Relaxed surfaces of KZn4As2P (P4/mmm)

Miller indices refer to the conventional cell with roughly a = 4.2 Å, c = 10.1 Å. A slab's termination, or an adsorbate's site, needn't be the most stable one. Unless it was free, the lattice is the bulk crystal's, which may come from another functional.

A (001) slab (8 As, 4 K, 4 P and 16 Zn atoms), relaxed in r2SCAN:
32
Lattice="5.778 0 0 0 5.778 0 0 0 35.7284" pbc="T T F"
K 0 0 8.323
As 2.889 0 9.858
As 0 2.889 9.858
Zn 1.471 1.471 11.255
Zn 4.307 1.471 11.255
Zn 1.471 4.307 11.255
Zn 4.307 4.307 11.255
P 0 0 12.8
P 2.889 2.889 12.843
Zn 1.437 1.437 14.386
Zn 4.341 1.437 14.386
Zn 1.437 4.341 14.386
Zn 4.341 4.341 14.386
As 2.889 0 15.788
As 0 2.889 15.788
K 0 0 17.871
K 2.889 2.889 17.858
As 2.889 0 19.94
As 0 2.889 19.94
Zn 1.452 1.452 21.342
Zn 4.326 1.452 21.342
Zn 1.452 4.326 21.342
Zn 4.326 4.326 21.342
P 0 0 22.885
P 2.889 2.889 22.928
Zn 1.418 1.418 24.473
Zn 4.36 1.418 24.473
Zn 1.418 4.36 24.473
Zn 4.36 4.36 24.473
As 2.889 0 25.87
As 0 2.889 25.87
K 2.889 2.889 27.405

A (001) slab (4 As, 2 K, 2 P and 8 Zn atoms), relaxed in r2SCAN with the first 8 atoms held:
16
Lattice="4.0857 0 0 0 4.0857 0 0 0 33.6523" pbc="T T F"
P 0 0 12.822
Zn 2.043 0 14.386
Zn 0 2.043 14.386
As 2.043 2.043 15.788
K 0 0 17.864
As 2.043 2.043 19.94
Zn 2.043 0 21.342
Zn 0 2.043 21.342
K 0 0 8.316
As 2.043 2.043 9.916
Zn 2.043 0 11.371
Zn 0 2.043 11.371
P 0 0 22.853
Zn 2.043 0 24.512
Zn 0 2.043 24.512
As 2.043 2.043 25.895

A (102) slab (8 As, 4 K, 4 P and 16 Zn atoms), relaxed in r2SCAN:
32
Lattice="4.0857 0 0 0 12.9793 0 0 0 27.0522" pbc="T T F"
Zn 0 6.316 8.275
As 2.043 0.327 8.385
Zn 2.043 2.809 8.408
As 2.043 7.54 8.623
P 0 3.93 8.761
K 0 10.391 8.833
Zn 0 1.21 9.41
Zn 2.043 5.606 10.021
Zn 2.043 0.038 10.877
Zn 0 3.909 11.222
As 2.043 10.709 11.719
P 0 1.32 11.922
K 0 7.891 11.96
As 2.043 4.912 12.308
Zn 0 11.849 12.564
Zn 2.043 2.484 12.825
Zn 2.043 10.614 14.227
Zn 0 1.248 14.489
As 2.043 8.186 14.744
K 0 5.206 15.092
P 0 11.777 15.13
As 2.043 2.389 15.334
Zn 0 9.188 15.831
Zn 2.043 0.08 16.175
Zn 2.043 7.491 17.031
Zn 0 11.888 17.642
K 0 2.706 18.22
P 0 9.168 18.291
As 2.043 5.558 18.429
Zn 2.043 10.288 18.644
As 2.043 12.771 18.667
Zn 0 6.782 18.777

A (103) slab (16 As, 8 K, 8 P and 32 Zn atoms), relaxed in r2SCAN:
64
Lattice="8.1713 0 0 0 15.8722 0 0 0 25.9431" pbc="T T F"
K 0 0.405 7.977
As 1.992 3.024 8.021
As 6.179 3.024 8.021
Zn 2.046 5.419 8.532
Zn 6.126 5.419 8.532
Zn 4.086 3.512 9.122
P 0 6.476 9.112
P 4.086 6.457 9.051
Zn 0 8.937 9.125
Zn 4.086 8.86 9.107
Zn 0 3.733 9.305
As 2.061 9.998 9.727
As 6.11 9.998 9.727
Zn 2.058 2.128 10.361
Zn 6.113 2.128 10.361
K 4.086 12.744 10.474
Zn 2.01 7.749 10.586
Zn 6.162 7.749 10.586
K 0 12.62 10.573
As 2.004 15.553 10.677
As 6.168 15.553 10.677
Zn 4.086 5.837 11.431
Zn 0 5.862 11.514
P 4.086 3.167 11.633
Zn 4.086 0.59 11.661
P 0 3.174 11.73
Zn 0 0.646 11.809
As 2.06 6.624 12.715
As 6.111 6.624 12.715
Zn 2.051 4.129 12.809
Zn 6.12 4.129 12.809
K 4.086 9.592 12.903
K 0 9.532 13.04
Zn 2.034 14.994 13.134
Zn 6.137 14.994 13.134
As 2.026 12.5 13.228
As 6.146 12.5 13.228
Zn 4.086 2.606 14.134
P 4.086 0.077 14.213
P 0 0.085 14.31
Zn 0 2.662 14.282
Zn 4.086 13.262 14.43
Zn 0 13.287 14.512
As 2.082 3.571 15.266
As 6.089 3.571 15.266
K 4.086 6.504 15.37
Zn 2.076 11.375 15.357
Zn 6.095 11.375 15.357
K 0 6.38 15.469
Zn 2.028 1.124 15.582
Zn 6.144 1.124 15.582
As 2.025 9.126 16.216
As 6.147 9.126 16.216
Zn 4.086 15.391 16.638
Zn 4.086 10.187 16.818
Zn 0 10.264 16.836
P 4.086 12.648 16.831
Zn 0 15.612 16.821
P 0 12.667 16.892
Zn 2.04 13.705 17.412
Zn 6.131 13.705 17.412
As 2.093 0.228 17.922
As 6.078 0.228 17.922
K 4.086 2.847 17.966
